Relaxed crystal structures

SnMoO3 (R3m), relaxed in r2SCAN+rVV10:
{"group": "R3m", "cell": {"a": 7.36, "c": 18.114}, "sites": [["Sn", "3a", 0, 0, 0], ["Sn", "9b", 0.1588, 0.8412, 0.8195], ["Mo", "3a", 0, 0, 0.5063], ["Mo", "9b", 0.1645, 0.8355, 0.3352], ["O", "9b", 0.1316, 0.8684, 0.7005], ["O", "9b", 0.1352, 0.8648, 0.4472], ["O", "9b", 0.205, 0.795, 0.9882], ["O", "9b", 0.2109, 0.7891, 0.2371]]}

SnMoO3 (P21/c), relaxed in r2SCAN+rVV10:
{"group": "P2_1/c", "cell": {"a": 10.464, "b": 4.905, "c": 5.649, "beta": 100.71}, "sites": [["Mo", "4e", 0.1054, 0.9901, 0.9331], ["O", "4e", 0.0531, 0.223, 0.1918], ["O", "4e", 0.1796, 0.7079, 0.1699], ["O", "4e", 0.288, 0.333, 0.4823], ["Sn", "4e", 0.3612, 0.0019, 0.6897]]}

SnMoO3 (P-1), relaxed in r2SCAN+rVV10:
{"group": "P-1", "cell": {"a": 4.901, "b": 4.913, "c": 7.531, "alpha": 73.04, "beta": 107.98, "gamma": 116.25}, "sites": [["Mo", "2i", 0.6409, 0.3554, 0.0014], ["O", "2i", 0.4029, 0.2807, 0.1932], ["O", "2i", 0.6958, 0.9402, 0.1536], ["O", "2i", 0.0395, 0.6036, 0.1488], ["Sn", "2i", 0.0959, 0.878, 0.3356]]}

SnMoO3 (P21/c), relaxed in r2SCAN+rVV10:
{"group": "P2_1/c", "cell": {"a": 5.677, "b": 12.616, "c": 9.025, "beta": 90.39}, "sites": [["Mo", "4e", 0.0972, 0.0911, 0.0214], ["Mo", "4e", 0.6603, 0.0982, 0.0271], ["O", "4e", 0.3781, 0.0179, 0.1233], ["O", "4e", 0.8808, 0.007, 0.1583], ["O", "4e", 0.1276, 0.2069, 0.1777], ["O", "4e", 0.6311, 0.2002, 0.182], ["O", "4e", 0.3841, 0.1674, 0.9171], ["O", "4e", 0.8741, 0.1853, 0.9064], ["Sn", "4e", 0.8807, 0.3288, 0.1693], ["Sn", "4e", 0.3672, 0.1742, 0.3516]]}

SnMoO3 (P21/c), relaxed in r2SCAN+rVV10:
{"group": "P2_1/c", "cell": {"a": 41.134, "b": 4.866, "c": 5.665, "beta": 84.39}, "sites": [["Mo", "4e", 0.0314, 0.0079, 0.8243], ["Mo", "4e", 0.0849, 0.9917, 0.5876], ["Mo", "4e", 0.1476, 0.0091, 0.2364], ["Mo", "4e", 0.201, 0.9917, -0.0034], ["O", "4e", 0.0129, 0.3024, 0.6369], ["O", "4e", 0.045, 0.7818, 0.5373], ["O", "4e", 0.0713, 0.218, 0.8741], ["O", "4e", 0.1035, 0.698, 0.775], ["O", "4e", 0.1291, 0.3019, 0.048], ["O", "4e", 0.1614, 0.7798, 0.9525], ["O", "4e", 0.1877, 0.223, 0.2837], ["O", "4e", 0.2198, 0.7095, 0.1958], ["O", "4e", 0.2468, 0.3305, 0.4496], ["Sn", "4e", 0.2654, 0.0003, 0.6213], ["Sn", "4e", 0.334, 0.0045, 0.104], ["O", "4e", 0.3524, 0.8183, 0.785], ["O", "4e", 0.3812, 0.1824, 0.0297], ["Sn", "4e", 0.3996, 0.9956, 0.7112], ["Sn", "4e", 0.4672, 0.0044, 0.1963], ["O", "4e", 0.4857, 0.8171, 0.8782]]}

Sn2Mo3O8 (R3m), no spin, relaxed in r2SCAN+rVV10:
{"group": "R3m", "cell": {"a": 5.69, "c": 20.501}, "sites": [["Mo", "9b", 0.1487, 0.8513, 0], ["O", "3a", 0, 0, 0.0696], ["O", "9b", 0.4993, 0.5007, 0.051], ["O", "3a", 0, 0, 0.285], ["O", "9b", 0.8352, 0.1648, 0.9398], ["Sn", "3a", 0, 0, 0.781], ["Sn", "3a", 0, 0, 0.5427]]}

SnMoO3 (P-1), relaxed in r2SCAN+rVV10:
{"group": "P-1", "cell": {"a": 5.703, "b": 5.723, "c": 16.185, "alpha": 89.56, "beta": 91.72, "gamma": 58.67}, "sites": [["Mo", "2i", 0.6658, 0.6202, 0.2154], ["Mo", "2i", 0.2158, 0.6262, 0.2124], ["Mo", "2i", 0.6708, 0.1711, 0.2124], ["O", "2i", 0.5262, 0.4638, 0.3018], ["O", "2i", 0.0089, 0.9488, 0.2841], ["O", "2i", 0.5213, 0.9699, 0.2778], ["O", "2i", 0.0318, 0.4636, 0.2792], ["O", "2i", 0.8387, 0.8086, 0.1512], ["O", "2i", 0.3438, 0.317, 0.1353], ["O", "2i", 0.8428, 0.3113, 0.1384], ["O", "2i", 0.341, 0.8121, 0.1377], ["O", "2i", 0.092, 1.0908, 0.4433], ["Sn", "2i", 0.1678, 0.1558, 0.0569], ["Sn", "2i", -0.0701, 0.8561, 0.4184], ["Sn", "2i", 0.304, 0.2251, 0.3787]]}

SnMoO3 (Pc), relaxed in r2SCAN+rVV10:
{"group": "Pc", "cell": {"a": 38.707, "b": 4.878, "c": 5.629, "beta": 92.89}, "sites": [["Mo", "2a", 0.0333, 0.7579, 0.857], ["Mo", "2a", 0.09, 0.742, 0.6769], ["Mo", "2a", 0.1565, 0.7589, 0.3918], ["Mo", "2a", 0.2131, 0.7428, 0.2105], ["Mo", "2a", 0.9667, 0.7422, 0.1415], ["Mo", "2a", 0.91, 0.7582, 0.3215], ["Mo", "2a", 0.8435, 0.7409, 0.6061], ["Mo", "2a", 0.7868, 0.7587, 0.7894], ["O", "2a", 0.0137, 0.0541, 0.6512], ["O", "2a", 0.0476, 0.5333, 0.5829], ["O", "2a", 0.0757, 0.9667, 0.9507], ["O", "2a", 0.1097, 0.4462, 0.8828], ["O", "2a", 0.137, 0.0544, 0.1858], ["O", "2a", 0.1711, 0.5328, 0.1198], ["O", "2a", 0.1989, 0.9695, 0.4856], ["O", "2a", 0.2333, 0.4514, 0.4236], ["O", "2a", 0.2606, 0.0696, 0.7141], ["O", "2a", 0.9863, 0.4459, 0.3472], ["O", "2a", 0.9524, 0.9667, 0.4156], ["O", "2a", 0.9244, 0.5333, 0.0478], ["O", "2a", 0.8903, 0.0536, 0.1156], ["O", "2a", 0.8631, 0.4465, 0.8125], ["O", "2a", 0.829, 0.969, 0.8769], ["O", "2a", 0.801, 0.5285, 0.515], ["O", "2a", 0.7668, 0.0422, 0.5714], ["O", "2a", 0.7387, 0.4169, 0.2852], ["Sn", "2a", 0.7183, 0.747, 0.0954], ["Sn", "2a", 0.2809, 0.7517, 0.9192], ["O", "2a", 0.3011, 0.4357, 0.1281], ["O", "2a", 0.3288, 0.0632, 0.414], ["Sn", "2a", 0.349, 0.7502, 0.6234], ["O", "2a", 0.3693, 0.4384, 0.8339], ["O", "2a", 0.3969, 0.0624, 0.1173], ["Sn", "2a", 0.417, 0.7482, 0.3266], ["O", "2a", 0.4378, 0.4431, 0.5421], ["O", "2a", 0.4655, 0.0739, 0.8222], ["Sn", "2a", 0.486, 0.751, 0.0186], ["Sn", "2a", 0.5581, 0.7263, 0.5365], ["Sn", "2a", 0.6026, 0.7709, 0.0563], ["Sn", "2a", 0.647, 0.7229, 0.5613]]}

SnMoO3 (P21/c), relaxed in r2SCAN+rVV10:
{"group": "P2_1/c", "cell": {"a": 10.246, "b": 4.83, "c": 5.659, "beta": 92.32}, "sites": [["Mo", "4e", 0.1057, 0.9894, 0.9056], ["O", "4e", 0.0479, 0.2618, 0.1511], ["O", "4e", 0.1877, 0.7259, 0.673], ["O", "4e", 0.2862, 0.3163, 0.4448], ["Sn", "4e", 0.3646, 0.0001, 0.2547]]}

SnO (P4/nmm), no spin, relaxed in r2SCAN+rVV10:
{"group": "P4/nmm", "origin": 2, "cell": {"a": 3.794, "c": 4.767}, "sites": [["Sn", "2c", 0.25, 0.25, 0.2403], ["O", "2a", 0.75, 0.25, 0]]}

SnMoO3 (P-1), relaxed in r2SCAN+rVV10:
{"group": "P-1", "cell": {"a": 8.447, "b": 8.447, "c": 7.781, "alpha": 100.67, "beta": 68.51, "gamma": 120.01}, "sites": [["Mo", "2i", 0.3114, 0.0003, 0.0018], ["Mo", "2i", -0.0003, 0.3117, 0], ["Mo", "2i", 0.3118, 0.3121, -0.0005], ["O", "2i", 0.1543, 0.1085, 0.178], ["O", "2i", 0.8322, 0.1074, 0.1765], ["O", "2i", 0.8322, 0.7847, 0.178], ["O", "2i", 0.1547, 0.7836, 0.1789], ["O", "2i", 0.1564, 0.4319, 0.1777], ["O", "2i", 0.5095, 0.7855, 0.1779], ["O", "2i", 0.5051, 0.1044, 0.1412], ["O", "2i", 0.8487, 0.4484, 0.1409], ["O", "2i", 0.504, 0.4485, 0.1416], ["Sn", "2i", 0.8713, 0.0014, 0.3754], ["Sn", "2i", 0.5634, 0.3349, 0.3102], ["Sn", "2i", 0.221, 0.6665, 0.3363]]}
